Relaxed structures: P63mc GaN(10-10) on P-3m1 CaMg2N2(0001)

2 cells of GaN(10-10) on 3 of CaMg2N2(0001), with [1-213] along [1-100]; the film is strained by +2.0% and −4.1% in the plane and +1.0% along its normal. The learned potential PET-MAD placed the film on the substrate, for up to three pairs of terminations. DFT then relaxed up to 6 Å on each side of the interface, with the rest of the substrate held and the rest of the film rigid, and the same atoms of each slab alone.

The interface (9 Ca, 28 Ga, 18 Mg and 46 N atoms), relaxed in r2SCAN+rVV10:
101
Lattice="0 6.1023 0 -5.2847 -3.0511 0 0 0 50.4" pbc="T T F"
Mg -3.523 -2.032 7.022
Mg -1.761 1.019 7.022
Mg 0 4.07 7.022
N -5.284 -1.016 7.613
N -1.761 -1.016 7.613
N -3.522 2.035 7.613
Ca -5.278 -3.047 9.215
Ca -3.517 0.004 9.215
Ca -1.755 3.055 9.215
N -5.284 1.017 10.841
N -1.761 1.017 10.841
N -3.522 4.068 10.841
Mg -5.284 -1.017 11.386
Mg -1.761 -1.017 11.386
Mg -3.523 2.034 11.386
Mg -3.523 -2.034 13.075
Mg -1.762 1.017 13.075
Mg 0 4.068 13.075
N -1.762 -1.017 13.633
N -3.523 2.034 13.633
N 0 2.034 13.633
Ca -3.523 0 15.25
Ca 0 0 15.25
Ca -1.762 3.051 15.25
N -3.523 -2.034 16.866
N -1.762 1.017 16.866
N 0 4.068 16.866
Mg -1.762 -1.017 17.425
Mg -3.523 2.034 17.425
Mg 0 2.034 17.425
Mg -1.749 1.047 19.12
Mg -0.02 4.05 19.119
Mg -3.521 4.064 19.134
N -5.267 -1.023 19.677
N -1.77 -1.007 19.674
N -3.533 2.036 19.672
Ca -3.485 0.133 21.231
Ca -0.108 6.006 21.258
Ca -1.748 3.052 21.406
N -5.268 0.979 22.705
N -1.716 1.033 22.703
Mg -5.24 -1.005 23.431
Mg -3.596 1.765 23.695
N -3.407 4.03 23.716
Mg -1.608 -0.81 23.783
Ga -3.303 3.547 25.627
N -4.113 1.782 25.738
N -1.548 0.132 25.763
Ga -0.73 1.757 26.131
N -4.234 -1.268 26.744
Ga -3.228 0.408 26.666
N -1.603 3.322 26.663
Ga -0.476 4.937 26.667
N -2.86 0.991 28.52
Ga -1.926 2.707 28.543
N -0.213 5.554 28.524
Ga -4.53 -1.903 28.572
Ga -1.872 -0.35 29.472
Ga -4.522 1.156 29.482
N -0.244 2.521 29.488
N -2.868 4.061 29.504
N -1.547 0.23 31.299
N -4.19 1.755 31.299
Ga -0.566 1.926 31.315
Ga -3.209 3.452 31.315
N -4.189 -1.296 32.279
Ga -3.209 0.402 32.263
N -1.546 3.28 32.279
Ga -0.567 4.978 32.263
Ga -4.53 -1.888 34.098
N -2.869 0.993 34.083
Ga -1.887 2.689 34.098
N -0.226 5.569 34.083
Ga -1.888 -0.361 35.047
Ga -4.53 1.164 35.047
N -0.225 2.518 35.063
N -2.867 4.043 35.063
N -1.547 0.23 36.866
N -4.19 1.755 36.866
Ga -0.566 1.926 36.882
Ga -3.209 3.452 36.882
N -4.189 -1.296 37.846
Ga -3.209 0.402 37.83
N -1.546 3.28 37.846
Ga -0.567 4.978 37.83
N -2.863 0.999 39.65
N -0.221 5.576 39.65
Ga -4.521 -1.876 39.676
Ga -1.878 2.7 39.676
Ga -1.898 -0.381 40.561
Ga -4.54 1.145 40.561
N -0.226 2.51 40.631
N -2.869 4.036 40.631
N -1.533 0.243 42.447
N -4.176 1.769 42.447
Ga -0.558 1.936 42.537
Ga -3.2 3.462 42.537
Ga -3.298 0.237 43.103
Ga -0.656 4.814 43.103
N -4.191 -1.304 43.396
N -1.549 3.272 43.396

The strained slab of P63mc GaN(10-10) alone (28 Ga and 28 N atoms), relaxed in r2SCAN+rVV10:
56
Lattice="0 6.1023 0 -5.2847 -3.0511 0 0 0 30.72" pbc="T T F"
N -1.553 0.245 6.543
N -4.196 1.771 6.543
Ga -0.662 1.789 6.822
Ga -3.304 3.315 6.822
Ga -3.206 0.433 7.391
Ga -0.564 5.01 7.391
N -4.183 -1.259 7.487
N -1.541 3.318 7.487
N -2.877 1.006 9.306
N -0.234 5.582 9.306
Ga -4.546 -1.887 9.367
Ga -1.904 2.69 9.367
Ga -1.887 -0.331 10.254
Ga -4.529 1.194 10.254
N -0.228 2.542 10.283
N -2.87 4.067 10.283
N -1.555 0.247 12.087
N -4.197 1.773 12.087
Ga -0.574 1.944 12.103
Ga -3.216 3.469 12.103
N -4.196 -1.279 13.067
Ga -3.217 0.419 13.051
N -1.554 3.298 13.067
Ga -0.574 4.996 13.051
Ga -4.537 -1.87 14.886
N -2.876 1.01 14.87
Ga -1.895 2.707 14.886
N -0.234 5.587 14.87
Ga -1.895 -0.344 15.835
Ga -4.538 1.182 15.835
N -0.232 2.535 15.851
N -2.875 4.061 15.851
N -1.555 0.247 17.654
N -4.197 1.773 17.654
Ga -0.574 1.944 17.67
Ga -3.216 3.469 17.67
N -4.196 -1.279 18.634
Ga -3.217 0.419 18.618
N -1.554 3.298 18.634
Ga -0.574 4.996 18.618
N -2.87 1.017 20.438
N -0.228 5.593 20.438
Ga -4.528 -1.859 20.464
Ga -1.886 2.718 20.464
Ga -1.905 -0.363 21.349
Ga -4.548 1.162 21.349
N -0.234 2.527 21.419
N -2.876 4.053 21.419
N -1.541 0.261 23.235
N -4.183 1.786 23.235
Ga -0.565 1.954 23.325
Ga -3.208 3.479 23.325
Ga -3.305 0.255 23.891
Ga -0.663 4.831 23.891
N -4.199 -1.287 24.184
N -1.556 3.29 24.184
